Relaxed point defects in C3H3O3N7 (P-1)

Each is one defect in a periodic cell, named by the atoms that it adds and removes. Nearby atoms may have rearranged, and its site needn't be the most stable one. Unless it was free, the lattice is the bulk crystal's, which may come from another functional.

Sb in place of one O atom (C18H18N42O17Sb, charge +1), loosely relaxed in r2SCAN+rVV10:
96
Lattice="7.0213 -7.3782 -0.0198 -2.1119 -5.452 -8.9918 8.2395 7.1927 0.0103" pbc="T T T"
N 7.552 -7.167 -8.972
C 8.901 -7.134 -8.859
N 2.552 -6.858 -8.705
C 3.865 -6.755 -8.723
N 5.806 -0.041 -8.549
C 7.127 0.05 -8.535
Sb 5.995 -8.42 -8.07
N 6.533 -3.991 -8.064
N 8.732 -3.999 -8.066
N 5.582 -11.529 -7.953
N 11.624 -4.263 -8.028
N 1.385 -3.992 -8.001
N 3.574 -3.794 -7.979
H 9.732 -3.959 -7.81
H 10.458 -6.306 -7.728
H -0.428 -4.134 -7.673
H 4.562 -3.713 -7.715
C 9.646 -7.022 -7.571
C 4.727 -6.761 -7.531
H 5.373 -5.881 -7.456
H 0.409 -6.26 -7.36
C 7.627 -4.003 -7.303
C 7.907 0.135 -7.282
C 12.683 -4.312 -7.221
C 2.474 -3.955 -7.228
O 8.636 -1.123 -7.166
O 3.189 -0.94 -7.249
H 9.006 -6.688 -6.752
H 4.182 -6.936 -6.6
O 10.458 -2.041 -6.403
N 9.785 -1.022 -6.388
H 7.261 0.262 -6.409
N 4.296 -0.839 -6.342
N 7.036 -8.308 -6.163
O 4.85 -1.899 -6.171
N 2.583 -4.091 -5.863
N 7.722 -4.065 -5.928
O 4.531 0.247 -5.862
N 12.737 -4.336 -5.847
O 10.006 0.015 -5.794
O 0.319 -2.05 -5.718
O 7.234 -7.246 -5.567
N 1.545 -4.392 -5.256
N 11.648 -4.39 -5.254
N 6.647 -4.249 -5.334
N 5.751 -4.422 -4.655
N 10.75 -4.442 -4.56
N 8.925 2.527 -4.554
N 4.466 -8.386 -4.469
N 7.377 -1.23 -4.401
N 2.53 -1.046 -4.097
N 11.78 -1.316 -3.816
N 6.467 -1.368 -3.73
N 1.602 -1.258 -3.479
N 10.654 -1.446 -3.301
O 3.387 -5.743 -3.229
O 8.327 -5.695 -3.213
O 6.353 1.588 -3.163
N 5.391 -1.536 -3.144
N 0.494 -1.475 -2.965
O 3.071 -3.636 -2.726
O 6.084 3.724 -2.744
N 3.632 -4.707 -2.641
N 8.491 -4.677 -2.579
O 7.828 -3.652 -2.593
N 6.642 2.644 -2.635
H 5.953 -6.237 -2.406
H 8.979 1.144 -2.435
H 3.889 1.334 -2.38
C 10.611 -1.553 -1.948
C 5.447 -1.485 -1.771
O 7.75 2.693 -1.786
O 4.71 -4.692 -1.732
O 9.575 -4.604 -1.69
C 5.299 -6.01 -1.559
C 0.518 -1.606 -1.598
H 8.452 -1.617 -1.642
C 8.353 1.388 -1.571
H 12.73 0.454 -1.479
H 7.546 0.664 -1.452
C 3.242 1.493 -1.514
H 2.48 0.716 -1.436
N 9.433 -1.621 -1.321
H 13.689 -2.006 -1.227
H 3.326 -1.625 -1.242
N 11.616 -1.573 -1.057
N 4.337 -1.503 -1.028
N 6.531 -1.38 -0.99
N 7.626 5.478 -0.878
N 1.571 -1.587 -0.789
N 10.491 1.473 -0.382
C 6.066 -5.992 -0.289
N 7.388 -6.033 -0.282
C 9.167 1.474 -0.337
C 4.026 1.589 -0.265
N 5.342 1.721 -0.291

Sb in place of one O atom (C18H18N42O17Sb, charge +3), loosely relaxed in r2SCAN+rVV10:
96
Lattice="7.0213 -7.3782 -0.0198 -2.1119 -5.452 -8.9918 8.2395 7.1927 0.0103" pbc="T T T"
N 5.708 -0.062 -8.715
C 7.013 0.015 -8.732
C 8.998 -7.257 -8.553
N 2.631 -7.061 -8.623
C 3.964 -7.011 -8.597
N 7.692 -7.112 -8.522
N 3.853 -3.526 -8.159
N 11.557 -4.223 -8.074
N 1.673 -3.985 -8.102
N 6.524 -3.963 -8.082
N 5.506 -11.271 -7.969
N 8.717 -4.058 -8.041
H 4.914 -3.6 -7.964
H 9.721 -4.047 -7.787
H 0.268 -6.256 -7.565
H -0.565 -3.711 -7.622
H 10.573 -6.326 -7.488
C 7.796 0.106 -7.472
H 5.512 -6.216 -7.365
C 2.817 -3.863 -7.387
C 9.807 -7.09 -7.327
C 4.718 -6.965 -7.321
C 12.601 -4.136 -7.259
C 7.603 -4.041 -7.294
O 8.523 -1.13 -7.338
O 5.339 -8.279 -7.18
O 3.452 -0.976 -7.062
H 7.127 0.241 -6.619
H 4.051 -6.787 -6.473
H 9.171 -6.831 -6.475
N 9.577 -1.022 -6.398
N 6.404 -8.276 -6.276
O 10.24 -2.033 -6.33
O 6.982 -9.352 -6.224
N 4.571 -0.86 -6.235
N 2.975 -4.07 -6.051
O 5.193 -1.893 -6.113
N 7.685 -4.156 -5.931
N 12.604 -4.119 -5.877
O 9.686 0.017 -5.777
O 6.646 -7.261 -5.653
O 4.803 0.232 -5.735
N 1.914 -4.249 -5.425
N 6.609 -4.31 -5.327
N 11.498 -4.294 -5.328
N 1.058 -4.388 -4.696
N 10.586 -4.441 -4.663
N 5.73 -4.456 -4.623
N 2.366 -1.069 -4.389
N 7.528 -1.527 -4.345
N 12.335 -1.255 -4.285
N 6.89 2.068 -4.136
O 6.741 0.953 -4.047
N 1.463 -1.266 -3.74
N 6.638 -1.57 -3.635
N 11.457 -1.467 -3.591
O 3.325 -5.651 -3.247
N 0.372 -1.461 -3.155
O 8.334 -5.778 -3.147
N 10.402 -1.713 -2.979
N 5.552 -1.548 -3.033
O 3.116 -3.511 -2.798
N 3.617 -4.614 -2.683
N 8.473 -4.719 -2.575
O 7.795 -3.722 -2.591
H 5.875 -6.197 -2.454
H 9.03 1.19 -2.415
H 3.884 1.329 -2.449
O 7.912 2.819 -1.9
O 4.683 -4.628 -1.768
C 0.461 -1.588 -1.813
Sb 6.136 3.628 -1.826
O 9.619 -4.569 -1.733
C 5.598 -1.59 -1.659
C 5.242 -5.956 -1.593
C 10.503 -1.778 -1.61
C 8.378 1.492 -1.585
H 12.633 0.548 -1.497
H 7.531 0.797 -1.489
C 3.302 1.57 -1.55
H 3.485 -1.752 -1.253
H 13.769 -1.22 -1.27
H 2.59 0.762 -1.349
H 8.405 -1.62 -1.054
N 7.469 5.443 -1.096
N 1.477 -1.611 -0.999
N 4.456 -1.62 -0.943
N 11.615 -1.916 -0.846
N 9.431 -1.655 -0.831
N 6.651 -1.532 -0.841
N 10.501 1.445 -0.356
N 5.492 2.046 -0.447
C 6.014 -5.915 -0.326
N 7.34 -5.839 -0.298
C 9.179 1.492 -0.34
C 4.164 1.743 -0.35

Sb in place of one O atom (C18H18N42O17Sb, atomic moments summing to 0.9 μB), loosely relaxed in r2SCAN+rVV10:
96
Lattice="7.0213 -7.3782 -0.0198 -2.1119 -5.452 -8.9918 8.2395 7.1927 0.0103" pbc="T T T"
N 7.704 -7.212 -8.666
C 9.025 -7.15 -8.685
N 2.654 -7.041 -8.667
C 3.976 -7.022 -8.688
N 5.79 0.246 -8.582
C 7.111 0.265 -8.635
N 11.495 -4.105 -8.065
N 3.749 -3.893 -8.134
N 6.544 -4.111 -8.023
N 1.542 -3.975 -8.031
N 5.424 -11.143 -7.851
N 8.735 -4.062 -7.943
H 4.774 -3.874 -7.919
H 9.741 -4.017 -7.696
H 5.598 -6.224 -7.566
H 10.593 -6.308 -7.525
H 0.486 -6.097 -7.548
H -0.657 -3.595 -7.471
C 9.814 -7.067 -7.434
C 4.765 -6.916 -7.441
C 7.928 0.362 -7.407
C 2.678 -3.94 -7.329
O 5.315 -8.245 -7.186
C 7.609 -4.142 -7.226
C 12.489 -4 -7.197
O 3.437 -0.978 -7.237
O 8.538 -0.946 -7.204
H 9.165 -6.862 -6.578
H 4.133 -6.626 -6.597
H 7.312 0.604 -6.539
N 6.398 -8.226 -6.307
O 5.12 -1.969 -6.262
N 4.513 -0.921 -6.329
N 9.626 -0.899 -6.332
O 6.918 -9.321 -6.167
O 10.182 -1.977 -6.215
N 2.851 -3.983 -5.966
N 7.65 -4.321 -5.862
O 6.705 -7.176 -5.777
N 12.376 -3.937 -5.829
O 9.905 0.156 -5.794
O 4.71 0.118 -5.73
N 11.289 -4.282 -5.352
N 6.561 -4.435 -5.29
N 1.808 -4.053 -5.294
N 10.37 -4.561 -4.743
N 5.655 -4.561 -4.613
N 0.973 -4.105 -4.524
N 7.424 -1.781 -4.442
N 2.261 -1.119 -4.363
N 12.47 -1.019 -4.335
O 7.575 0.833 -4.21
N 6.741 1.725 -4.115
N 6.543 -1.7 -3.729
N 1.379 -1.253 -3.658
N 11.575 -1.257 -3.676
O 3.28 -5.648 -3.163
O 8.247 -5.903 -3.066
N 5.469 -1.611 -3.107
N 10.511 -1.533 -3.102
N 0.311 -1.391 -3.044
Sb 6.383 3.138 -2.76
O 3.072 -3.512 -2.715
N 3.59 -4.606 -2.619
O 7.909 -3.79 -2.611
N 8.517 -4.837 -2.545
H 5.939 -6.16 -2.402
H 3.864 1.069 -2.396
H 9.073 1.267 -2.374
O 9.67 -4.744 -1.76
O 4.707 -4.593 -1.767
C 5.555 -1.622 -1.733
C 10.586 -1.623 -1.725
C 0.413 -1.447 -1.671
C 5.278 -5.917 -1.567
O 7.946 2.852 -1.624
H 12.695 0.563 -1.476
H 7.606 0.791 -1.474
C 3.27 1.337 -1.516
C 8.433 1.512 -1.52
H 3.446 -1.691 -1.251
H 2.485 0.602 -1.339
H 8.467 -1.739 -1.235
H 13.558 -1.648 -1.153
N 9.476 -1.713 -0.983
N 4.438 -1.615 -0.986
N 6.633 -1.588 -0.95
N 11.674 -1.622 -0.95
N 1.505 -1.451 -0.916
N 7.545 5.721 -0.897
N 5.444 1.533 -0.427
C 6.008 -5.829 -0.284
C 9.219 1.436 -0.272
C 4.123 1.483 -0.318
N 10.54 1.469 -0.268
N 7.325 -5.73 -0.197

Sb in place of one O atom (C18H18N42O17Sb, charge +2, atomic moments summing to 0.7 μB), loosely relaxed in r2SCAN+rVV10:
96
Lattice="7.0213 -7.3782 -0.0198 -2.1119 -5.452 -8.9918 8.2395 7.1927 0.0103" pbc="T T T"
N 5.725 0.233 -8.929
C 7.052 0.168 -8.859
C 4.01 -7.141 -8.655
N 7.684 -7.087 -8.654
C 9 -7.082 -8.669
N 2.688 -7.212 -8.643
N 5.513 -11.229 -8.051
N 6.521 -4.077 -8.051
N 11.565 -4.096 -8.13
N 1.517 -4.216 -7.974
N 8.721 -4.055 -7.978
N 3.726 -4.082 -7.853
H 9.72 -3.977 -7.72
H -0.545 -3.741 -7.708
H 0.292 -6.22 -7.609
H 4.76 -4.103 -7.626
C 7.771 0.188 -7.556
H 5.585 -6.327 -7.477
H 10.557 -6.183 -7.526
C 4.792 -7.071 -7.397
C 9.783 -6.946 -7.419
O 8.425 -1.086 -7.38
C 12.621 -4.075 -7.324
O 5.429 -8.369 -7.217
C 2.586 -4.203 -7.154
C 7.597 -4.078 -7.249
O 3.422 -0.857 -7.186
H 7.082 0.375 -6.728
H 9.127 -6.738 -6.57
H 4.142 -6.871 -6.54
N 9.499 -1.008 -6.45
N 6.533 -8.316 -6.362
O 5.216 -1.822 -6.389
N 4.593 -0.779 -6.383
O 7.139 -9.374 -6.306
O 10.079 -2.063 -6.323
N 7.663 -4.144 -5.879
N 12.655 -4.123 -5.95
O 9.706 0.051 -5.899
O 6.776 -7.275 -5.783
N 2.603 -4.306 -5.8
O 4.829 0.266 -5.82
N 11.565 -4.272 -5.38
N 1.483 -4.451 -5.268
N 6.585 -4.283 -5.283
N 10.671 -4.419 -4.69
N 5.687 -4.414 -4.596
N 8.79 2.603 -4.631
N 2.629 -1.152 -4.476
N 12.477 -1.368 -4.351
N 7.468 -1.193 -4.379
N 1.695 -1.24 -3.842
N 11.562 -1.489 -3.683
N 6.585 -1.36 -3.68
N 0.576 -1.328 -3.306
O 6.042 1.694 -3.299
O 8.495 -5.812 -3.157
O 3.235 -5.722 -3.224
N 10.48 -1.63 -3.094
N 5.513 -1.528 -3.077
N 6.208 2.814 -3.052
O 2.903 -3.597 -2.8
N 3.489 -4.657 -2.691
O 8.206 -3.68 -2.725
N 8.741 -4.756 -2.616
H 5.883 -6.076 -2.502
H 9.111 1.325 -2.421
H 3.975 1.018 -2.313
C 0.568 -1.413 -1.954
O 4.593 -4.581 -1.835
O 9.856 -4.727 -1.699
C 10.556 -1.662 -1.722
C 5.596 -1.631 -1.704
O 7.989 2.871 -1.657
C 5.233 -5.867 -1.645
H 13.729 -1.243 -1.64
H 7.598 0.811 -1.601
C 8.45 1.505 -1.57
H 12.676 0.582 -1.542
C 3.366 1.326 -1.458
H 3.498 -1.813 -1.253
H 2.539 0.627 -1.319
N 7.608 5.766 -1.303
H 8.431 -1.683 -1.204
N 1.562 -1.515 -1.08
N 4.48 -1.717 -0.964
N 9.453 -1.653 -0.969
N 11.656 -1.664 -0.945
N 6.67 -1.602 -0.917
Sb 6.416 3.526 -0.666
C 6.01 -5.789 -0.388
N 7.335 -5.749 -0.381
C 9.207 1.389 -0.304
N 10.524 1.419 -0.3
C 4.164 1.368 -0.201
N 5.516 1.455 -0.198

As in place of one O atom (AsC18H18N42O17, charge -1), loosely relaxed in r2SCAN+rVV10:
96
Lattice="7.0213 -7.3782 -0.0198 -2.1119 -5.452 -8.9918 8.2395 7.1927 0.0103" pbc="T T T"
N 7.716 -7.672 -8.877
C 8.977 -7.267 -8.815
C 3.922 -7.017 -8.589
N 5.739 0.25 -8.595
C 7.061 0.299 -8.623
N 2.597 -7.058 -8.529
N 6.5 -4.087 -8.152
N 8.69 -4.001 -8.229
N 11.486 -4.08 -8.053
H 9.709 -3.955 -8.01
N 1.637 -3.951 -7.925
N 5.405 -11.16 -7.723
N 3.827 -4.043 -7.689
H 10.467 -6.319 -7.634
H 5.588 -6.227 -7.566
C 9.706 -7.095 -7.539
H 0.424 -6.094 -7.49
C 4.76 -6.909 -7.379
C 7.615 -4.066 -7.434
H 4.813 -3.984 -7.402
C 7.854 0.37 -7.379
H -0.699 -3.607 -7.295
O 3.368 -0.988 -7.268
O 8.451 -0.947 -7.181
O 5.319 -8.237 -7.123
C 2.651 -3.999 -7.057
C 12.435 -4.006 -7.13
H 9.036 -6.884 -6.703
H 4.185 -6.605 -6.501
H 7.221 0.596 -6.52
N 4.43 -0.855 -6.356
N 6.455 -8.197 -6.327
N 9.5 -0.928 -6.26
O 10.097 -1.985 -6.201
O 5.067 -1.879 -6.207
O 6.954 -9.294 -6.138
N 7.734 -4.134 -6.063
O 6.831 -7.122 -5.895
N 12.253 -3.964 -5.761
O 4.594 0.224 -5.824
N 2.685 -4.011 -5.683
O 9.706 0.096 -5.631
N 11.151 -4.419 -5.386
N 6.673 -4.279 -5.44
N 1.63 -4.013 -5.044
N 10.218 -4.835 -4.891
N 5.804 -4.415 -4.716
N 4.369 -8.195 -4.38
N 6.832 2.069 -4.392
N 0.81 -3.992 -4.253
N 2.284 -0.984 -4.316
O 6.716 0.88 -4.332
N 7.395 -1.68 -4.246
N 11.719 -1.369 -3.762
N 6.478 -1.652 -3.573
N 1.387 -1.104 -3.629
N 10.677 -1.8 -3.253
O 3.452 -5.607 -3.236
O 7.971 -5.589 -3.236
N 5.39 -1.632 -2.983
N 0.308 -1.24 -3.036
N 8.498 -4.544 -2.81
O 3.049 -3.532 -2.652
N 3.649 -4.589 -2.599
As 6.058 2.985 -2.649
H 8.852 1.251 -2.538
O 4.961 1.568 -2.465
H 6.136 -5.907 -2.365
O 7.696 -3.709 -2.257
C 10.666 -1.865 -1.871
H 3.21 0.799 -1.766
O 4.689 -4.568 -1.67
C 0.392 -1.358 -1.668
C 8.212 1.414 -1.661
O 7.572 2.697 -1.75
C 5.401 -5.837 -1.557
H 10.312 -4.842 -1.647
H 8.663 -2.74 -1.628
C 5.467 -1.604 -1.605
H 7.467 0.619 -1.578
H 12.895 0.557 -1.576
C 3.884 1.624 -1.511
N 9.564 -2.247 -1.216
H 13.529 -1.626 -1.187
H 3.356 -1.644 -1.097
N 11.669 -1.581 -1.037
N 1.472 -1.367 -0.893
N 7.515 5.753 -0.913
N 4.357 -1.624 -0.844
N 6.556 -1.551 -0.849
N 10.395 1.474 -0.533
C 9.073 1.419 -0.447
C 6.07 -5.786 -0.238
N 7.381 -5.709 -0.08
C 4.422 1.501 -0.13
N 5.734 1.446 -0.02

As in place of one O atom (AsC18H18N42O17, charge +1), loosely relaxed in r2SCAN+rVV10:
96
Lattice="7.0213 -7.3782 -0.0198 -2.1119 -5.452 -8.9918 8.2395 7.1927 0.0103" pbc="T T T"
N 7.524 -7.183 -8.878
C 8.881 -7.141 -8.802
C 3.983 -6.93 -8.791
N 2.669 -7.006 -8.719
N 5.825 0.01 -8.56
C 7.146 0.111 -8.558
N 6.515 -4.028 -8.057
N 8.713 -4 -8.061
N 5.557 -11.428 -7.97
As 6.167 -8.377 -8.034
N 11.598 -4.248 -8.037
N 1.389 -4.008 -8.005
N 3.585 -3.88 -7.987
H 9.716 -3.959 -7.809
H 10.467 -6.315 -7.71
H -0.459 -4.041 -7.686
H 4.579 -3.811 -7.727
C 4.876 -6.97 -7.615
C 9.668 -7.043 -7.539
H 5.43 -6.038 -7.461
H 0.457 -6.219 -7.404
C 7.61 -4.025 -7.295
O 3.223 -0.963 -7.264
C 7.934 0.197 -7.31
C 12.662 -4.256 -7.234
C 2.48 -3.99 -7.235
O 8.622 -1.08 -7.175
H 4.332 -7.24 -6.704
H 9.051 -6.727 -6.694
N 9.757 -1.015 -6.373
N 4.338 -0.873 -6.363
H 7.297 0.361 -6.437
O 10.383 -2.06 -6.348
N 6.986 -8.287 -6.211
O 4.897 -1.935 -6.218
N 12.725 -4.289 -5.86
N 2.58 -4.089 -5.865
N 7.708 -4.09 -5.921
O 4.571 0.204 -5.862
O 7.209 -9.414 -5.759
O 10.008 0.028 -5.798
O 7.154 -7.219 -5.626
N 1.536 -4.365 -5.256
N 11.642 -4.387 -5.263
N 6.633 -4.26 -5.323
N 10.746 -4.476 -4.568
N 5.739 -4.42 -4.64
N 7.355 -1.172 -4.466
N 8.913 2.578 -4.549
N 12.589 -1.184 -4.386
N 2.48 -1.083 -4.203
N 6.452 -1.308 -3.787
N 11.662 -1.305 -3.747
N 1.579 -1.278 -3.539
O 3.342 -5.721 -3.225
O 8.338 -5.738 -3.22
N 5.377 -1.458 -3.189
N 10.536 -1.431 -3.228
O 6.353 1.617 -3.181
N 0.491 -1.486 -2.985
O 3.044 -3.607 -2.736
O 7.946 -3.639 -2.725
O 6.059 3.738 -2.703
N 3.599 -4.682 -2.645
N 8.546 -4.695 -2.637
N 6.626 2.66 -2.621
H 5.912 -6.222 -2.412
H 3.884 1.242 -2.382
H 8.96 1.162 -2.434
C 10.512 -1.553 -1.875
C 5.476 -1.498 -1.819
O 7.725 2.697 -1.757
O 4.68 -4.669 -1.744
O 9.619 -4.635 -1.73
C 5.262 -5.99 -1.563
C 0.533 -1.582 -1.618
C 8.333 1.39 -1.567
H 8.323 -1.615 -1.488
H 12.691 0.478 -1.474
H 7.526 0.664 -1.462
C 3.242 1.446 -1.521
H 2.457 0.695 -1.424
H 13.715 -2.022 -1.241
H 3.379 -1.626 -1.226
N 9.351 -1.641 -1.222
N 6.59 -1.457 -1.077
N 4.398 -1.551 -1.03
N 11.549 -1.564 -1.014
N 7.645 5.505 -0.89
N 1.589 -1.536 -0.814
N 10.469 1.476 -0.376
C 6.036 -5.95 -0.3
N 7.359 -5.938 -0.297
C 4.032 1.537 -0.273
C 9.146 1.46 -0.331
N 5.352 1.622 -0.3

As in place of one O atom (AsC18H18N42O17, atomic moments summing to 0.6 μB), loosely relaxed in r2SCAN+rVV10:
96
Lattice="7.0213 -7.3782 -0.0198 -2.1119 -5.452 -8.9918 8.2395 7.1927 0.0103" pbc="T T T"
N 7.651 -7.093 -8.753
C 8.977 -7.111 -8.726
N 2.524 -6.899 -8.737
C 3.839 -6.752 -8.749
N 5.769 -0.008 -8.59
C 7.091 0.049 -8.607
N 6.551 -3.988 -8.085
N 8.748 -3.993 -8.06
N 5.613 -11.557 -8.001
N 11.655 -4.266 -8.045
N 1.418 -4.029 -8.045
N 3.6 -3.793 -8.035
H 9.744 -3.96 -7.794
H 4.594 -3.721 -7.776
H -0.398 -4.125 -7.726
As 5.45 -8.517 -7.636
H 10.55 -6.295 -7.558
C 9.739 -7.018 -7.458
C 4.657 -6.739 -7.523
H 0.413 -6.273 -7.477
H 5.453 -5.993 -7.543
C 7.889 0.146 -7.364
C 12.726 -4.338 -7.256
C 2.506 -3.967 -7.277
C 7.634 -4.009 -7.311
O 8.573 -1.129 -7.206
O 3.306 -0.948 -7.189
H 9.081 -6.755 -6.625
H 4.047 -6.646 -6.621
H 7.253 0.327 -6.494
N 9.688 -1.044 -6.368
O 10.322 -2.085 -6.324
N 4.402 -0.894 -6.312
N 6.754 -8.331 -6.197
O 4.958 -1.966 -6.183
O 7.347 -9.396 -5.946
N 12.791 -4.389 -5.882
N 2.617 -4.099 -5.911
N 7.717 -4.086 -5.937
O 9.909 0.001 -5.787
O 4.674 0.168 -5.787
O 6.994 -7.255 -5.641
N 1.571 -4.352 -5.297
N 11.702 -4.447 -5.291
N 6.643 -4.277 -5.345
N 5.753 -4.453 -4.66
N 0.708 -4.588 -4.596
N 10.797 -4.505 -4.606
N 12.578 -1.252 -4.411
N 7.389 -1.188 -4.419
N 2.439 -1.06 -4.168
N 6.476 -1.321 -3.752
N 11.674 -1.401 -3.736
N 1.507 -1.263 -3.549
O 3.384 -5.752 -3.234
O 8.329 -5.694 -3.23
N 10.584 -1.558 -3.164
N 5.393 -1.482 -3.176
O 6.413 1.544 -3.194
N 0.399 -1.475 -3.029
O 3.078 -3.633 -2.769
O 6.124 3.682 -2.809
N 3.634 -4.707 -2.664
O 7.956 -3.596 -2.713
N 6.686 2.611 -2.679
N 8.552 -4.656 -2.638
H 5.944 -6.238 -2.424
H 9.035 1.128 -2.445
H 3.882 1.263 -2.416
O 4.712 -4.687 -1.76
C 10.619 -1.615 -1.79
C 5.438 -1.444 -1.799
O 7.787 2.675 -1.819
O 9.627 -4.611 -1.742
C 0.438 -1.604 -1.659
C 5.301 -6.005 -1.571
C 8.401 1.377 -1.59
H 12.728 0.463 -1.478
H 7.605 0.64 -1.467
C 3.248 1.467 -1.55
H 8.492 -1.628 -1.379
H 2.464 0.716 -1.448
H 3.324 -1.661 -1.303
H 13.588 -1.918 -1.209
N 9.478 -1.612 -1.084
N 4.322 -1.524 -1.065
N 11.67 -1.645 -0.97
N 6.507 -1.314 -1.012
N 1.51 -1.606 -0.873
N 7.559 5.503 -0.913
N 10.524 1.487 -0.378
C 6.082 -5.974 -0.313
N 7.404 -6.024 -0.323
C 9.2 1.482 -0.349
C 4.048 1.561 -0.31
N 5.363 1.711 -0.346

As in place of one O atom (AsC18H18N42O17, charge +3), loosely relaxed in r2SCAN+rVV10:
96
Lattice="7.0213 -7.3782 -0.0198 -2.1119 -5.452 -8.9918 8.2395 7.1927 0.0103" pbc="T T T"
C 7.156 0.346 -8.763
N 5.832 0.405 -8.756
C 9.094 -7.157 -8.642
C 3.945 -7.075 -8.602
N 7.773 -7.148 -8.588
N 2.622 -6.989 -8.603
N 5.457 -11.032 -8.22
N 11.491 -4.134 -8.19
N 1.577 -3.865 -8.194
N 6.4 -4.217 -8.099
H 6.458 -10.92 -7.983
N 8.575 -3.984 -8.025
N 3.779 -3.972 -7.823
H 9.535 -3.83 -7.719
H 0.515 -6.161 -7.553
H 4.809 -4.108 -7.573
H 10.661 -6.297 -7.503
C 7.926 0.322 -7.496
C 9.909 -7.081 -7.412
H 5.55 -6.303 -7.436
C 12.612 -3.973 -7.437
O 8.492 -1.009 -7.358
C 4.734 -7.022 -7.349
C 2.568 -4.096 -7.28
C 7.463 -4.13 -7.295
O 3.587 -0.977 -7.263
O 5.331 -8.338 -7.195
H 7.267 0.528 -6.648
H 9.275 -6.924 -6.536
H 4.098 -6.802 -6.485
N 6.457 -8.332 -6.362
O 10.109 -2.103 -6.369
N 9.505 -1.047 -6.386
N 4.69 -0.898 -6.397
O 7.026 -9.413 -6.347
O 5.329 -1.93 -6.343
N 12.697 -4.02 -6.092
N 2.491 -4.402 -5.963
N 7.536 -4.254 -5.933
O 6.737 -7.315 -5.767
O 4.888 0.153 -5.815
O 9.664 -0.07 -5.68
N 1.361 -4.426 -5.454
N 11.613 -4.256 -5.499
N 6.465 -4.456 -5.343
N 0.419 -4.465 -4.827
N 10.747 -4.466 -4.802
N 5.573 -4.64 -4.66
N 2.448 -1.061 -4.48
N 12.457 -1.379 -4.362
N 7.577 -1.956 -4.178
N 1.546 -1.152 -3.796
O 6.599 0.645 -3.823
N 6.593 1.764 -3.785
N 11.562 -1.482 -3.667
N 6.622 -1.904 -3.56
O 2.999 -5.67 -3.265
N 0.462 -1.252 -3.198
N 5.503 -1.776 -3.029
N 10.493 -1.595 -3.046
O 2.861 -3.507 -2.897
N 3.327 -4.613 -2.767
O 7.626 -5.434 -2.709
H 5.447 -6.349 -2.541
H 9.055 0.825 -2.413
H 3.558 1.617 -2.308
O 5.18 2.903 -2.26
O 7.728 2.341 -2.12
O 4.459 -4.624 -1.889
C 0.535 -1.287 -1.83
C 4.913 -5.972 -1.666
C 10.611 -1.644 -1.676
C 3.979 2.393 -1.654
N 7.771 -4.962 -1.608
H 10.282 -4.168 -1.577
C 5.536 -1.712 -1.648
C 8.342 1.117 -1.636
H 7.562 0.356 -1.505
H 13.667 -1.418 -1.373
H 12.296 0.59 -1.403
O 8.331 -3.971 -1.208
H 3.412 -1.585 -1.204
H 8.509 -1.69 -1.123
As 6.533 3.248 -1.078
N 7.64 5.941 -1.087
N 1.595 -1.355 -1.026
N 6.611 -1.721 -0.856
N 11.72 -1.682 -0.925
N 4.414 -1.59 -0.926
N 9.519 -1.643 -0.897
C 5.774 -5.879 -0.458
N 7.145 -5.788 -0.508
C 9.073 1.311 -0.355
N 10.386 1.464 -0.346
C 4.361 1.862 -0.314
N 5.699 1.773 -0.136

As in place of one O atom (AsC18H18N42O17, charge +2, atomic moments summing to 0.8 μB), loosely relaxed in r2SCAN+rVV10:
96
Lattice="7.0213 -7.3782 -0.0198 -2.1119 -5.452 -8.9918 8.2395 7.1927 0.0103" pbc="T T T"
N 3.63 -3.707 -8.96
C 7.141 0.344 -8.785
N 5.821 0.437 -8.81
N 7.695 -7.274 -8.665
C 9.012 -7.156 -8.708
N 2.635 -7.097 -8.6
C 3.961 -7.125 -8.629
N 6.451 -4.157 -8.067
N 8.635 -4.055 -8.082
N 11.441 -4.104 -8.077
N 5.381 -11.12 -7.911
N 1.701 -4.034 -7.923
H 9.658 -3.994 -7.858
N 3.937 -4.011 -7.671
H 0.49 -6.162 -7.565
H 10.547 -6.238 -7.56
H 5.11 -4.116 -7.606
H 6.298 -10.887 -7.532
C 9.815 -7.043 -7.47
H 5.581 -6.347 -7.491
C 7.895 0.329 -7.509
C 4.763 -7.06 -7.385
C 7.551 -4.115 -7.303
O 8.429 -1.015 -7.348
O 3.527 -0.923 -7.318
O 5.359 -8.37 -7.187
C 12.463 -4.044 -7.233
C 2.758 -4.209 -7.077
H 7.232 0.559 -6.67
H 9.174 -6.911 -6.595
H 4.134 -6.819 -6.522
O 5.366 -1.796 -6.519
N 4.654 -0.812 -6.487
N 9.457 -1.068 -6.391
N 6.464 -8.334 -6.331
O 9.977 -2.162 -6.313
O 7.027 -9.416 -6.244
N 7.625 -4.186 -5.936
N 12.45 -4.109 -5.855
O 6.748 -7.291 -5.78
N 2.703 -4.514 -5.753
O 9.705 -0.064 -5.753
O 4.793 0.213 -5.848
N 6.536 -4.33 -5.357
N 1.559 -4.599 -5.282
N 11.354 -4.344 -5.319
N 10.452 -4.567 -4.663
N 5.631 -4.46 -4.679
N 8.833 2.476 -4.693
N 2.486 -1.277 -4.531
N 7.387 -1.52 -4.374
N 12.42 -1.293 -4.387
N 1.591 -1.332 -3.833
O 6.406 1.003 -3.831
N 6.497 -1.586 -3.664
N 11.517 -1.449 -3.714
N 6.459 2.112 -3.689
O 8.067 -5.959 -3.318
O 3.197 -5.752 -3.188
N 0.509 -1.402 -3.231
N 10.443 -1.621 -3.114
N 5.422 -1.593 -3.046
N 8.273 -4.911 -2.759
O 2.81 -3.631 -2.781
N 3.418 -4.676 -2.663
O 7.695 -3.854 -2.732
H 5.838 -6.051 -2.432
H 8.946 0.966 -2.427
H 3.536 1.436 -2.018
O 7.651 2.476 -1.969
O 4.999 2.914 -2.021
C 0.564 -1.349 -1.862
O 4.516 -4.566 -1.797
C 5.509 -1.653 -1.667
C 10.548 -1.686 -1.744
C 5.181 -5.839 -1.584
C 8.267 1.213 -1.605
H 13.704 -1.355 -1.464
H 7.491 0.444 -1.495
H 12.646 0.588 -1.491
C 3.885 2.255 -1.374
H 10.084 -4.415 -1.245
H 8.438 -1.863 -1.214
H 3.387 -1.633 -1.173
N 7.658 5.937 -1.146
N 9.449 -1.817 -0.981
N 11.645 -1.621 -0.982
N 1.604 -1.42 -1.036
N 6.6 -1.672 -0.899
N 4.401 -1.629 -0.913
As 6.407 3.299 -0.91
C 9.065 1.32 -0.354
N 10.381 1.388 -0.39
C 5.929 -5.731 -0.311
N 7.248 -5.608 -0.248
C 4.39 1.749 -0.07
